Relaxed crystal structures

Mn2VGe (Fm-3m), relaxed in PBEsol:
{"group": "Fm-3m", "cell": {"a": 5.689}, "sites": [["Mn", "8c", 0.25, 0.25, 0.25], ["V", "4a", 0, 0, 0], ["Ge", "4b", 0.5, 0.5, 0.5]]}
